Relaxed structures from a DFT study of interstitial vanadium inside the layer in free-standing monolayer 2H-MoS2

They can include metastable forms and reference structures, such as a clean host or a free molecule. Learned potentials proposed many of the starting structures, and made any amorphous part.

A slab (Mo36S72V, charge +1, net moment 2 μB), relaxed in r2SCAN+rVV10:
109
Lattice="19.0338 0 0 -9.5169 16.4837 0 0 0 19" pbc="T T F"
S -7.399 15.261 7.506
S 6.407 1.845 8.044
S 3.191 1.926 7.966
S 4.788 4.606 8.032
S 6.362 7.316 8.045
S 3.168 7.35 8.043
S 7.922 10.034 8.032
S 11.123 10.012 8.044
S 4.735 10.065 8.043
S -6.239 12.673 7.96
S -3.119 12.79 8.045
S 9.444 12.757 7.965
S -4.578 15.551 7.96
S 9.566 1.836 8.132
S 1.568 4.64 8.082
S 7.973 4.574 8.082
S -3.185 7.33 8.143
S 9.542 7.291 8.082
S 12.71 7.282 8.132
S -0.016 7.356 8.1
S -4.73 10.027 8.08
S -1.584 10.068 8.093
S 1.569 10.083 8.072
S 0.005 12.822 8.093
S 3.138 12.819 8.1
S 6.283 12.805 8.082
S -1.531 15.566 8.08
S 1.576 15.577 8.143
S 12.729 1.84 8.215
S 14.288 4.539 8.215
S 11.141 4.557 8.156
S -1.627 4.662 8.159
S 4.665 15.562 8.159
S 15.893 1.813 8.335
S -0.09 1.95 8.254
S 7.784 15.587 8.255
V -9.081 16.233 8.471
Mo 3.253 0.002 9.366
Mo 11.142 13.665 9.365
Mo -4.734 13.722 9.541
Mo 6.381 0.004 9.598
Mo 1.647 2.823 9.64
Mo 4.785 2.754 9.562
Mo 7.948 2.752 9.645
Mo 3.199 5.529 9.597
Mo 6.363 5.495 9.61
Mo 4.767 8.237 9.598
Mo 7.94 8.225 9.61
Mo 11.107 8.225 9.645
Mo 1.594 8.262 9.63
Mo 6.328 10.949 9.597
Mo -3.171 10.99 9.638
Mo -0.006 10.993 9.649
Mo 3.158 10.972 9.63
Mo 9.524 10.962 9.563
Mo 12.704 10.955 9.598
Mo 7.896 13.646 9.64
Mo -1.587 13.735 9.638
Mo 9.504 -0.001 9.684
Mo 11.111 2.745 9.731
Mo -3.187 5.549 9.745
Mo 9.528 5.488 9.667
Mo 12.695 5.489 9.731
Mo 0 5.564 9.685
Mo -4.764 8.253 9.684
Mo -1.587 8.269 9.676
Mo 1.562 13.724 9.676
Mo 4.698 13.702 9.685
Mo 3.118 16.469 9.745
Mo 14.288 2.74 9.808
Mo -1.564 2.985 9.84
Mo 6.149 16.345 9.84
Mo 18.251 0.452 10.394
S -8.17 15.706 10.585
S 3.21 1.767 11.072
S 4.774 4.569 11.144
S 7.947 10.065 11.144
S 9.592 12.82 11.072
S -6.384 12.867 11.058
S -4.818 15.579 11.058
S 6.331 1.834 11.159
S 9.486 1.832 11.246
S 7.919 4.584 11.2
S 1.666 4.657 11.183
S 3.2 7.34 11.166
S 6.35 7.323 11.162
S 9.507 7.334 11.2
S 0.031 7.392 11.225
S 12.674 7.353 11.246
S 4.76 10.042 11.166
S -4.772 10.109 11.207
S -1.593 10.104 11.217
S 1.587 10.073 11.197
S 11.094 10.084 11.159
S 6.317 12.713 11.183
S -3.207 12.841 11.167
S -0.03 12.811 11.217
S 3.13 12.76 11.225
S -1.624 15.561 11.207
S 12.664 1.821 11.323
S 15.94 1.786 11.348
S 11.082 4.591 11.269
S 14.272 4.606 11.323
S -1.584 4.792 11.348
S -3.183 7.403 11.264
S 1.514 15.538 11.264
S 4.575 15.459 11.348
S 0.093 2.248 11.493
S 7.616 15.278 11.494

A slab (Mo36S72V, charge +1), relaxed in HSE06:
109
Lattice="18.902 0 0 -9.451 16.3696 0 0 0 19" pbc="T T F"
S 6.314 1.824 7.948
S 9.44 1.824 7.949
S 7.877 4.553 7.948
S -1.574 4.775 7.853
S -3.168 7.342 7.946
S 0.02 7.342 7.945
S 3.162 7.284 7.948
S 6.306 7.273 7.948
S 9.448 7.273 7.948
S 12.593 7.284 7.949
S -4.718 10.007 7.943
S -1.574 10.021 7.943
S 1.57 10.007 7.943
S 4.724 9.991 7.948
S 11.03 9.991 7.948
S -6.251 12.682 7.944
S -3.134 12.723 7.943
S -0.014 12.723 7.943
S 3.104 12.682 7.945
S -7.677 15.347 7.851
S 4.53 15.347 7.852
S -4.657 15.444 7.944
S 1.509 15.444 7.945
S -1.574 15.453 7.942
S -0.001 1.819 7.991
S 3.175 1.82 7.957
S 12.579 1.82 7.958
S 15.754 1.818 7.991
S 1.588 4.568 7.958
S 4.736 4.553 7.953
S 11.018 4.553 7.953
S 14.166 4.568 7.959
S 7.877 9.993 7.953
S 6.29 12.711 7.957
S 9.464 12.711 7.957
S 7.877 15.462 7.991
Mo 6.332 -0.001 9.499
Mo 9.422 -0.001 9.499
V 17.328 0.91 9.5
Mo 4.744 2.729 9.499
Mo 7.877 2.737 9.499
Mo 11.01 2.729 9.5
Mo 1.618 2.753 9.5
Mo 14.137 2.752 9.501
Mo -1.574 3.172 9.501
Mo -3.161 5.545 9.501
Mo 0.013 5.545 9.5
Mo 3.16 5.472 9.5
Mo 6.307 5.46 9.499
Mo 9.447 5.46 9.5
Mo 12.594 5.471 9.5
Mo -4.738 8.212 9.5
Mo -1.574 8.223 9.5
Mo 1.59 8.212 9.5
Mo 4.734 8.181 9.499
Mo 7.877 8.179 9.499
Mo 11.02 8.181 9.5
Mo -6.283 10.888 9.499
Mo -3.144 10.916 9.499
Mo -0.003 10.916 9.499
Mo 3.136 10.888 9.499
Mo 6.294 10.898 9.499
Mo 9.461 10.898 9.499
Mo -7.804 13.587 9.499
Mo -4.691 13.622 9.499
Mo -1.574 13.636 9.499
Mo 1.543 13.622 9.499
Mo 4.656 13.587 9.5
Mo 7.877 13.594 9.5
Mo -9.066 16.148 9.5
Mo 5.918 16.148 9.5
Mo -6.217 16.336 9.499
Mo 3.069 16.336 9.5
S 0 1.818 11.009
S 3.176 1.819 11.041
S 12.578 1.819 11.042
S 15.754 1.818 11.01
S 1.589 4.568 11.042
S 4.736 4.553 11.046
S 11.018 4.553 11.047
S 14.165 4.568 11.043
S 7.877 9.993 11.046
S 6.29 12.711 11.041
S 9.464 12.711 11.041
S 7.877 15.462 11.009
S 6.314 1.823 11.05
S 9.44 1.823 11.051
S 7.877 4.553 11.051
S -1.574 4.775 11.149
S -3.168 7.343 11.055
S 0.021 7.343 11.055
S 3.162 7.284 11.051
S 6.306 7.273 11.051
S 9.448 7.273 11.051
S 12.592 7.284 11.051
S -4.718 10.008 11.056
S -1.574 10.021 11.056
S 1.57 10.008 11.056
S 4.724 9.991 11.05
S 11.03 9.991 11.05
S -6.251 12.682 11.054
S -3.134 12.724 11.055
S -0.014 12.724 11.055
S 3.103 12.682 11.054
S -7.677 15.346 11.147
S 4.529 15.346 11.148
S -4.657 15.444 11.054
S 1.509 15.443 11.054
S -1.574 15.453 11.056

A slab (Mo36S72V, charge +1), relaxed in HSE06:
109
Lattice="18.902 0 0 -9.451 16.3696 0 0 0 19" pbc="T T F"
S 0 2.183 7.825
S -7.56 15.278 7.825
S 7.56 15.278 7.825
S 3.166 1.828 7.976
S 6.318 1.828 7.963
S 9.451 1.824 7.967
S 12.585 1.828 7.963
S 15.736 1.828 7.976
S -1.611 4.637 7.963
S 1.611 4.637 7.963
S 4.742 4.557 7.963
S 7.882 4.55 7.966
S 11.02 4.55 7.966
S 14.161 4.557 7.963
S -3.158 7.299 7.961
S 0 7.309 7.959
S 3.158 7.299 7.961
S 6.306 7.273 7.967
S 9.451 7.268 7.966
S 12.597 7.273 7.967
S -4.709 9.985 7.961
S -1.57 10.007 7.964
S 1.57 10.006 7.964
S 4.709 9.985 7.961
S 7.875 9.985 7.963
S 11.027 9.985 7.963
S -6.241 12.656 7.963
S -3.121 12.715 7.959
S 0 12.726 7.964
S 3.121 12.715 7.959
S 6.241 12.656 7.963
S 9.451 12.714 7.976
S -4.63 15.446 7.963
S 4.63 15.446 7.963
S -1.55 15.455 7.961
S 1.551 15.455 7.961
Mo 0 0 8.531
Mo 6.346 0.003 9.513
Mo 9.451 0.002 9.517
Mo 12.556 0.003 9.513
Mo 4.739 2.736 9.509
Mo 7.882 2.735 9.516
Mo 11.02 2.735 9.516
Mo 14.164 2.736 9.509
Mo -1.576 2.817 9.5
Mo 1.577 2.817 9.5
Mo 0 5.511 9.51
Mo 3.176 5.494 9.513
Mo 6.309 5.458 9.516
Mo 9.451 5.456 9.517
Mo 12.593 5.458 9.516
Mo 15.727 5.494 9.513
Mo -1.576 8.198 9.516
Mo 1.576 8.198 9.516
Mo 4.728 8.184 9.517
Mo 7.879 8.176 9.516
Mo 11.024 8.176 9.516
Mo 14.175 8.184 9.517
Mo -3.139 10.905 9.516
Mo 0 10.913 9.517
Mo 3.139 10.905 9.516
Mo 6.281 10.872 9.513
Mo 9.451 10.898 9.509
Mo 12.622 10.872 9.513
Mo -7.8 13.596 9.5
Mo -4.678 13.614 9.51
Mo -1.563 13.635 9.516
Mo 1.563 13.635 9.516
Mo 4.679 13.614 9.51
Mo 7.8 13.596 9.5
Mo -6.223 16.326 9.5
Mo 6.224 16.326 9.5
V 0 0 10.534
S 3.154 1.821 11.026
S 15.748 1.821 11.026
S 9.451 12.728 11.026
S 6.311 1.827 11.064
S 9.451 1.824 11.067
S 12.592 1.827 11.064
S 7.881 4.55 11.068
S 11.022 4.55 11.068
S -1.606 4.622 11.052
S 1.606 4.623 11.052
S 4.738 4.551 11.064
S 14.164 4.551 11.064
S -3.157 7.295 11.07
S 0 7.303 11.07
S 3.157 7.295 11.07
S 6.306 7.273 11.067
S 9.451 7.27 11.068
S 12.597 7.273 11.067
S -4.712 9.988 11.07
S -1.571 10.006 11.07
S 1.571 10.006 11.07
S 4.712 9.988 11.07
S 7.878 9.991 11.064
S 11.024 9.991 11.064
S -6.251 12.667 11.052
S -3.126 12.718 11.07
S 0 12.727 11.07
S 3.127 12.718 11.07
S 6.251 12.667 11.052
S -4.644 15.449 11.052
S 4.645 15.449 11.052
S -1.554 15.456 11.07
S 1.555 15.456 11.07
S 0 2.143 11.175
S -7.594 15.298 11.175
S 7.595 15.298 11.175

A slab (Mo36S72V, charge +1, net moment 2 μB), relaxed in HSE06:
109
Lattice="18.902 0 0 -9.451 16.3696 0 0 0 19" pbc="T T F"
S -0.006 2.185 7.785
S -7.562 15.272 7.785
S 7.588 15.293 7.791
S 3.153 1.821 7.997
S 6.311 1.825 7.976
S 9.448 1.822 7.981
S 12.581 1.828 7.975
S 15.728 1.841 7.981
S 7.877 4.547 7.981
S 11.018 4.549 7.981
S -1.611 4.629 7.975
S 1.6 4.63 7.969
S 4.736 4.553 7.976
S 14.159 4.561 7.977
S -3.157 7.299 7.976
S 0 7.308 7.974
S 3.157 7.296 7.978
S 6.302 7.271 7.981
S 9.449 7.266 7.981
S 12.597 7.272 7.982
S -4.708 9.986 7.976
S -1.567 10.008 7.98
S 1.575 10.01 7.98
S 4.716 9.991 7.977
S 7.873 9.981 7.975
S 11.029 9.98 7.977
S -6.249 12.659 7.976
S -3.122 12.716 7.974
S 0.005 12.729 7.98
S 3.134 12.722 7.974
S 6.266 12.675 7.977
S 9.458 12.699 7.979
S -4.643 15.44 7.969
S -1.554 15.455 7.978
S 1.56 15.458 7.977
S 4.66 15.457 7.977
Mo 0.017 0.01 8.442
Mo 6.333 0.001 9.527
Mo 9.453 0.002 9.531
Mo 12.571 0.006 9.526
Mo 4.734 2.733 9.523
Mo 7.877 2.73 9.53
Mo 11.017 2.733 9.53
Mo 14.157 2.737 9.521
Mo -1.6 2.807 9.509
Mo 1.563 2.82 9.51
Mo -3.174 5.494 9.527
Mo 0 5.503 9.523
Mo 3.167 5.484 9.527
Mo 6.303 5.456 9.53
Mo 9.448 5.454 9.532
Mo 12.59 5.459 9.53
Mo -4.727 8.184 9.532
Mo -1.576 8.198 9.531
Mo 1.577 8.199 9.531
Mo 4.728 8.185 9.531
Mo 7.876 8.174 9.53
Mo 11.023 8.173 9.53
Mo -3.139 10.906 9.531
Mo 0.004 10.915 9.533
Mo 3.147 10.911 9.53
Mo 6.291 10.882 9.526
Mo 9.45 10.891 9.521
Mo 12.622 10.874 9.527
Mo -7.824 13.58 9.509
Mo -4.686 13.618 9.523
Mo -1.562 13.636 9.531
Mo 1.572 13.639 9.53
Mo 4.699 13.626 9.522
Mo 7.845 13.608 9.506
Mo -6.229 16.313 9.509
Mo 6.257 16.356 9.506
V 0.017 0.01 10.565
S 3.139 1.813 11.03
S 15.742 1.832 11.042
S 9.458 12.715 11.043
S 6.303 1.824 11.078
S 9.448 1.822 11.081
S 12.59 1.827 11.078
S 4.731 4.546 11.078
S 7.875 4.546 11.081
S 11.019 4.548 11.082
S -1.605 4.61 11.065
S 1.595 4.611 11.071
S 14.163 4.553 11.076
S -3.156 7.294 11.085
S 0.001 7.3 11.083
S 3.156 7.291 11.082
S 6.302 7.271 11.081
S 9.449 7.268 11.082
S 12.596 7.272 11.081
S -4.712 9.989 11.085
S -1.568 10.008 11.084
S 1.577 10.009 11.084
S 4.72 9.995 11.082
S 7.877 9.989 11.078
S 11.025 9.988 11.076
S -6.262 12.675 11.064
S -3.129 12.72 11.083
S 0.006 12.73 11.084
S 3.142 12.727 11.082
S 6.28 12.691 11.059
S -4.662 15.445 11.07
S -1.559 15.457 11.082
S 1.566 15.459 11.082
S 4.68 15.461 11.06
S -0.006 2.126 11.215
S -7.614 15.301 11.215
S 7.641 15.324 11.207

A slab (Mo36S72V, net moment 1 μB), relaxed in HSE06:
109
Lattice="18.902 0 0 -9.451 16.3696 0 0 0 19" pbc="T T F"
S 0.001 2.177 7.799
S -7.566 15.281 7.798
S 7.568 15.282 7.799
S 3.163 1.826 7.984
S 6.316 1.825 7.971
S 9.452 1.822 7.976
S 12.588 1.824 7.971
S 15.74 1.826 7.984
S 7.881 4.55 7.976
S 11.022 4.55 7.976
S -1.604 4.628 7.969
S 1.605 4.628 7.969
S 4.738 4.557 7.972
S 14.165 4.557 7.972
S -3.155 7.298 7.971
S 0.001 7.308 7.968
S 3.156 7.298 7.971
S 6.304 7.274 7.976
S 9.452 7.27 7.976
S 12.599 7.274 7.976
S -4.708 9.988 7.97
S -1.569 10.007 7.973
S 1.57 10.007 7.973
S 4.709 9.988 7.971
S 7.874 9.988 7.971
S 11.029 9.988 7.971
S -6.245 12.666 7.969
S -3.121 12.716 7.967
S 0.001 12.725 7.973
S 3.123 12.716 7.967
S 6.246 12.666 7.969
S 9.452 12.718 7.983
S -4.64 15.445 7.969
S 4.642 15.445 7.969
S -1.552 15.453 7.97
S 1.554 15.453 7.97
Mo 0.001 0.001 8.504
Mo 6.342 -0.001 9.52
Mo 9.452 -0.001 9.525
Mo 12.562 -0.001 9.52
Mo 4.737 2.734 9.515
Mo 7.881 2.733 9.524
Mo 11.022 2.733 9.524
Mo 14.166 2.735 9.515
Mo -1.578 2.809 9.503
Mo 1.579 2.809 9.503
Mo -3.169 5.492 9.52
Mo 0.001 5.507 9.517
Mo 3.17 5.492 9.52
Mo 6.308 5.458 9.524
Mo 9.452 5.457 9.525
Mo 12.596 5.458 9.524
Mo -4.724 8.185 9.525
Mo -1.575 8.199 9.525
Mo 1.576 8.199 9.525
Mo 4.726 8.185 9.525
Mo 7.878 8.179 9.524
Mo 11.025 8.179 9.524
Mo -6.279 10.879 9.52
Mo -3.138 10.906 9.524
Mo 0.001 10.913 9.526
Mo 3.139 10.906 9.525
Mo 6.28 10.879 9.52
Mo 9.452 10.901 9.515
Mo -7.807 13.599 9.503
Mo -4.681 13.616 9.517
Mo -1.562 13.635 9.524
Mo 1.564 13.635 9.524
Mo 4.683 13.616 9.517
Mo 7.808 13.599 9.503
Mo -6.229 16.332 9.503
Mo 6.231 16.332 9.503
V 0.002 0.001 10.53
S 3.149 1.818 11.028
S 15.754 1.818 11.028
S 9.452 12.733 11.028
S 6.307 1.824 11.069
S 9.452 1.822 11.073
S 12.596 1.824 11.069
S 4.734 4.55 11.069
S 7.879 4.549 11.074
S 11.024 4.549 11.074
S -1.599 4.61 11.058
S 1.6 4.61 11.058
S 14.17 4.55 11.069
S -3.154 7.293 11.077
S 0.001 7.3 11.077
S 3.155 7.293 11.077
S 6.304 7.274 11.073
S 9.452 7.272 11.074
S 12.599 7.274 11.073
S -4.712 9.992 11.076
S -1.57 10.006 11.078
S 1.572 10.006 11.078
S 4.713 9.992 11.077
S 7.878 9.996 11.069
S 11.026 9.996 11.069
S -6.257 12.68 11.057
S -3.128 12.72 11.077
S 0.001 12.727 11.078
S 3.13 12.72 11.077
S 6.259 12.68 11.058
S -4.658 15.449 11.057
S 4.66 15.45 11.058
S -1.557 15.455 11.076
S 1.559 15.455 11.077
S 0.001 2.127 11.202
S -7.608 15.306 11.202
S 7.611 15.306 11.201

A slab (Mo36S72V, charge -1), relaxed in r2SCAN+rVV10:
109
Lattice="19.0338 0 0 -9.5169 16.4837 0 0 0 19" pbc="T T F"
S -0.003 2.179 7.761
S -7.63 15.391 7.758
S 7.631 15.395 7.762
S 3.175 1.834 7.986
S 6.354 1.833 7.974
S 9.517 1.831 7.98
S 12.679 1.832 7.977
S 15.854 1.834 7.989
S -1.611 4.649 7.973
S 1.609 4.649 7.972
S 4.764 4.586 7.976
S 7.932 4.58 7.98
S 11.1 4.579 7.981
S 14.268 4.585 7.977
S -3.175 7.345 7.976
S 3.174 7.346 7.977
S 6.344 7.325 7.982
S 9.516 7.322 7.981
S 12.688 7.324 7.981
S 0 7.356 7.973
S -4.742 10.059 7.974
S -1.58 10.075 7.976
S 1.581 10.075 7.978
S 4.742 10.06 7.977
S 7.926 10.062 7.977
S 11.105 10.062 7.975
S -6.296 12.763 7.969
S -3.145 12.804 7.969
S 0.001 12.813 7.976
S 3.146 12.804 7.973
S 6.295 12.765 7.973
S 9.516 12.812 7.987
S -4.686 15.552 7.968
S -1.567 15.559 7.973
S 1.568 15.559 7.975
S 4.686 15.552 7.973
Mo 0.003 0 8.444
Mo 4.763 2.749 9.525
Mo 7.933 2.748 9.534
Mo 11.099 2.748 9.535
Mo 14.268 2.75 9.528
Mo -1.589 2.816 9.512
Mo 1.585 2.815 9.511
Mo -3.185 5.525 9.533
Mo 0 5.539 9.529
Mo 3.184 5.525 9.532
Mo 6.347 5.495 9.535
Mo 9.516 5.493 9.537
Mo 12.685 5.495 9.536
Mo -4.756 8.242 9.536
Mo 4.756 8.242 9.538
Mo 7.93 8.237 9.536
Mo 11.102 8.237 9.535
Mo -1.585 8.255 9.536
Mo 1.585 8.255 9.537
Mo -6.323 10.961 9.53
Mo -3.16 10.982 9.534
Mo 0 10.988 9.537
Mo 3.16 10.982 9.538
Mo 6.323 10.962 9.533
Mo 9.517 10.98 9.526
Mo -7.872 13.699 9.509
Mo -4.719 13.712 9.525
Mo -1.575 13.727 9.534
Mo 1.575 13.727 9.536
Mo 4.719 13.713 9.53
Mo 7.872 13.701 9.512
Mo -6.285 16.447 9.508
Mo -3.139 16.477 9.529
Mo 0 16.48 9.535
Mo 3.139 16.478 9.532
Mo 6.285 16.45 9.512
V 0.003 -0.001 10.527
S 3.162 1.824 11.042
S 15.869 1.826 11.046
S 9.518 12.829 11.044
S 6.345 1.831 11.085
S 9.515 1.831 11.091
S 12.686 1.832 11.088
S -1.604 4.627 11.078
S 1.602 4.626 11.077
S 4.76 4.577 11.087
S 7.931 4.577 11.091
S 11.101 4.578 11.092
S 14.272 4.579 11.088
S -3.174 7.341 11.096
S -0.001 7.347 11.097
S 3.173 7.34 11.096
S 6.345 7.324 11.092
S 9.517 7.324 11.092
S 12.687 7.325 11.092
S -4.746 10.064 11.094
S -1.582 10.076 11.096
S 1.581 10.075 11.098
S 4.746 10.064 11.097
S 7.932 10.07 11.088
S 11.103 10.07 11.086
S -6.31 12.78 11.074
S -3.154 12.809 11.093
S -0.001 12.815 11.096
S 3.153 12.809 11.097
S 6.312 12.781 11.078
S -4.708 15.556 11.073
S -1.574 15.56 11.093
S 1.572 15.561 11.095
S 4.708 15.558 11.077
S -0.001 2.109 11.242
S -7.688 15.425 11.241
S 7.692 15.429 11.242

A slab (Mo36S72V, charge -1, net moment 2 μB), relaxed in r2SCAN+rVV10:
109
Lattice="19.0338 0 0 -9.5169 16.4837 0 0 0 19" pbc="T T F"
S 7.631 15.395 7.716
S -0.006 2.17 7.767
S -7.635 15.391 7.764
S 3.168 1.828 7.999
S 6.347 1.831 7.979
S 9.511 1.83 7.982
S 12.672 1.833 7.975
S 15.845 1.841 7.978
S 1.603 4.645 7.968
S 4.76 4.58 7.979
S 7.928 4.576 7.983
S 11.095 4.578 7.982
S 14.263 4.586 7.978
S -1.615 4.651 7.972
S -3.176 7.347 7.976
S 3.173 7.344 7.977
S 6.341 7.321 7.982
S 9.513 7.319 7.982
S 12.686 7.324 7.982
S 0 7.355 7.974
S -4.741 10.058 7.976
S -1.579 10.077 7.979
S 1.583 10.078 7.979
S 4.745 10.063 7.977
S 7.925 10.057 7.975
S 11.104 10.059 7.978
S -6.296 12.758 7.973
S -3.147 12.805 7.974
S 0.003 12.814 7.979
S 3.154 12.809 7.972
S 6.31 12.772 7.975
S 9.518 12.802 7.979
S -4.691 15.548 7.969
S -1.569 15.558 7.978
S 1.571 15.56 7.977
S 4.7 15.562 7.976
Mo 9.504 16.471 8.373
Mo 12.659 -0.002 9.532
Mo 4.759 2.746 9.532
Mo 7.928 2.745 9.538
Mo 11.095 2.747 9.536
Mo 14.26 2.748 9.526
Mo -1.617 2.82 9.513
Mo 1.577 2.824 9.517
Mo -3.188 5.528 9.532
Mo -0.001 5.536 9.53
Mo 3.179 5.522 9.533
Mo 6.342 5.492 9.538
Mo 9.512 5.491 9.538
Mo 12.681 5.495 9.536
Mo -4.758 8.241 9.538
Mo 4.755 8.243 9.538
Mo 7.927 8.234 9.536
Mo 11.1 8.234 9.537
Mo -1.586 8.255 9.537
Mo 1.585 8.256 9.537
Mo -6.322 10.957 9.533
Mo -3.16 10.981 9.538
Mo 0.002 10.989 9.539
Mo 3.164 10.986 9.537
Mo 6.329 10.963 9.532
Mo 9.511 10.975 9.527
Mo -7.882 13.673 9.514
Mo -4.721 13.713 9.53
Mo -1.574 13.727 9.538
Mo 1.58 13.729 9.537
Mo 4.73 13.719 9.528
Mo 7.896 13.712 9.512
Mo -6.281 16.436 9.517
Mo -3.144 16.475 9.533
Mo 0 16.479 9.538
Mo 6.307 16.466 9.512
V 9.516 16.478 10.606
S 3.154 1.82 11.047
S 6.341 1.829 11.091
S 9.513 1.83 11.093
S 12.682 1.833 11.089
S 15.86 1.833 11.055
S -1.609 4.63 11.079
S 1.598 4.626 11.084
S 4.755 4.575 11.09
S 7.926 4.576 11.093
S 11.098 4.577 11.093
S 14.268 4.579 11.087
S -3.175 7.341 11.097
S 0 7.346 11.096
S 3.172 7.339 11.096
S 6.342 7.322 11.093
S 9.513 7.321 11.093
S 12.685 7.323 11.093
S -4.746 10.062 11.097
S -1.58 10.076 11.098
S 1.585 10.077 11.098
S 4.749 10.067 11.095
S 7.929 10.066 11.089
S 11.1 10.067 11.087
S -6.311 12.773 11.079
S -3.154 12.808 11.097
S 0.004 12.816 11.098
S 3.163 12.814 11.096
S 6.325 12.788 11.072
S 9.518 12.818 11.055
S -4.709 15.554 11.084
S -1.573 15.56 11.096
S 1.577 15.562 11.095
S 4.722 15.567 11.072
S -0.009 2.114 11.239
S -7.685 15.417 11.244
S 7.685 15.426 11.284

A slab (Mo36S72V, charge -1), relaxed in HSE06:
109
Lattice="18.902 0 0 -9.451 16.3696 0 0 0 19" pbc="T T F"
S 0.001 2.171 7.769
S -7.57 15.284 7.768
S 7.574 15.285 7.768
S 3.159 1.824 7.991
S 6.312 1.821 7.978
S 9.451 1.82 7.982
S 12.59 1.821 7.976
S 15.744 1.824 7.988
S 7.879 4.549 7.982
S 11.024 4.549 7.981
S -1.598 4.618 7.973
S 1.6 4.617 7.974
S 4.733 4.556 7.979
S 14.17 4.556 7.976
S -3.152 7.296 7.976
S 0.001 7.306 7.973
S 3.153 7.295 7.977
S 6.302 7.275 7.983
S 9.451 7.272 7.982
S 12.601 7.275 7.982
S -4.708 9.991 7.976
S -1.569 10.007 7.978
S 1.57 10.007 7.978
S 4.71 9.991 7.976
S 7.873 9.992 7.977
S 11.031 9.993 7.977
S -6.251 12.676 7.973
S -3.123 12.717 7.972
S 0.001 12.725 7.977
S 3.125 12.717 7.971
S 6.253 12.676 7.972
S 9.452 12.722 7.989
S -4.652 15.446 7.973
S 4.654 15.446 7.971
S -1.556 15.452 7.976
S 1.557 15.452 7.975
Mo 0.002 0.001 8.473
Mo 4.734 2.733 9.521
Mo 7.88 2.731 9.529
Mo 11.023 2.731 9.527
Mo 14.169 2.733 9.518
Mo -1.58 2.798 9.505
Mo 1.58 2.798 9.506
Mo -3.163 5.489 9.524
Mo 0.001 5.503 9.522
Mo 3.164 5.489 9.526
Mo 6.305 5.458 9.529
Mo 9.451 5.456 9.53
Mo 12.598 5.458 9.527
Mo -4.722 8.186 9.529
Mo -1.573 8.199 9.529
Mo 1.575 8.199 9.53
Mo 4.723 8.186 9.53
Mo 7.877 8.181 9.528
Mo 11.026 8.181 9.528
Mo -6.279 10.886 9.524
Mo -3.137 10.907 9.529
Mo 0.001 10.913 9.53
Mo 3.139 10.907 9.528
Mo 6.28 10.886 9.524
Mo 9.452 10.904 9.519
Mo -7.817 13.602 9.505
Mo -4.685 13.618 9.521
Mo -1.563 13.634 9.528
Mo 1.565 13.634 9.528
Mo 4.687 13.619 9.519
Mo 7.819 13.603 9.504
Mo -6.238 16.338 9.506
Mo 6.239 16.339 9.504
Mo -3.116 16.365 9.525
Mo 0.001 16.367 9.529
Mo 3.117 16.365 9.523
V 0.002 0.001 10.524
S 3.144 1.815 11.03
S 15.757 1.815 11.028
S 9.451 12.739 11.029
S 6.304 1.82 11.073
S 9.452 1.82 11.076
S 12.599 1.82 11.07
S 4.729 4.549 11.073
S 7.878 4.548 11.077
S 11.026 4.548 11.076
S 14.174 4.549 11.071
S -1.593 4.597 11.061
S 1.593 4.597 11.062
S -3.151 7.29 11.08
S 0 7.298 11.081
S 3.152 7.291 11.081
S 6.303 7.275 11.077
S 9.452 7.274 11.076
S 12.601 7.275 11.075
S -4.713 9.995 11.079
S -1.57 10.007 11.082
S 1.572 10.007 11.082
S 4.714 9.996 11.079
S 7.877 10.001 11.071
S 11.027 10 11.071
S -6.266 12.692 11.061
S -3.131 12.721 11.08
S 0.001 12.727 11.081
S 3.132 12.722 11.079
S 6.268 12.693 11.06
S -4.673 15.45 11.061
S -1.56 15.454 11.079
S 1.563 15.454 11.078
S 4.675 15.451 11.059
S -0.001 2.11 11.232
S -7.623 15.314 11.232
S 7.625 15.315 11.23
